Relaxed structures: Fm-3m Cu(111) on P-3m1 Sb2Te(0001)

3 cells of Cu(111) on 1 of Sb2Te(0001), with [11-2] along [11-20]; the film is strained by −1.3% and −1.3% in the plane and +0.9% along its normal. The learned potential PET-MAD placed the film on the substrate, for up to three pairs of terminations. DFT then relaxed up to 6 Å on each side of the interface, with the rest of the substrate held and the rest of the film rigid, and the same atoms of each slab alone.

The interface (Cu18Sb6Te3), relaxed in r2SCAN+rVV10:
27
Lattice="4.3157 0 0 -2.1579 3.7375 0 0 0 40.96" pbc="T T F"
Te 0 2.493 6.714
Sb 2.163 1.25 8.392
Te 0.001 0.002 10.355
Sb 0 2.492 12.275
Te 2.158 1.246 13.965
Sb 0 0 16.516
Sb 0.012 2.482 18.06
Sb 2.167 1.239 20.21
Sb -2.127 3.719 21.796
Cu 0.716 1.255 24.046
Cu -1.431 2.486 24.048
Cu 0.708 3.731 24.035
Cu 2.151 1.242 26.087
Cu -0.007 2.489 26.094
Cu 2.151 3.736 26.133
Cu 1.438 0.002 28.167
Cu 3.587 1.252 28.166
Cu 1.431 2.489 28.167
Cu 2.876 0.009 30.234
Cu 0.718 1.255 30.234
Cu -1.44 2.501 30.234
Cu 4.311 0.002 32.282
Cu 2.153 1.248 32.282
Cu -0.004 2.494 32.282
Cu 1.435 0.002 34.33
Cu 3.593 1.248 34.33
Cu 1.435 2.494 34.33

The strained slab of Fm-3m Cu(111) alone (Cu18), relaxed in r2SCAN+rVV10:
18
Lattice="4.3157 0 0 -2.1579 3.7375 0 0 0 24" pbc="T T F"
Cu 0.702 1.224 6.848
Cu 2.86 2.47 6.848
Cu 0.702 3.716 6.848
Cu 2.146 1.235 8.9
Cu -0.012 2.481 8.9
Cu 2.146 3.727 8.9
Cu 3.586 1.238 10.961
Cu 1.428 2.484 10.961
Cu -0.729 3.73 10.961
Cu 2.873 0.001 13.025
Cu 0.715 1.247 13.025
Cu 2.873 2.493 13.025
Cu 2.151 1.24 15.073
Cu -0.007 2.486 15.073
Cu 2.151 3.732 15.073
Cu 3.59 1.24 17.12
Cu 1.432 2.486 17.12
Cu -0.726 3.732 17.12

The interface (Cu18Sb6Te3), relaxed in r2SCAN+rVV10:
27
Lattice="4.3157 0 0 -2.1579 3.7375 0 0 0 40.96" pbc="T T F"
Sb 0.004 0.003 6.625
Sb 0.005 2.499 8.14
Sb 2.154 1.243 10.442
Sb 0 0 11.956
Te 0 2.492 14.507
Sb 2.158 1.246 16.197
Te -2.156 3.736 18.154
Sb -0.022 2.509 20.071
Te 2.171 1.246 21.878
Cu 2.893 0.042 24.148
Cu 0.715 1.292 24.139
Cu -1.429 2.553 24.14
Cu 0.006 0.05 26.188
Cu 2.164 1.298 26.219
Cu 0.005 2.542 26.182
Cu 1.446 0.052 28.26
Cu -0.707 1.302 28.259
Cu 1.444 2.551 28.258
Cu 2.892 0.066 30.327
Cu 0.735 1.312 30.327
Cu -1.423 2.558 30.327
Cu 0.012 0.059 32.375
Cu 2.17 1.305 32.375
Cu 0.012 2.551 32.375
Cu 1.451 0.06 34.422
Cu -0.707 1.305 34.422
Cu 1.451 2.551 34.422
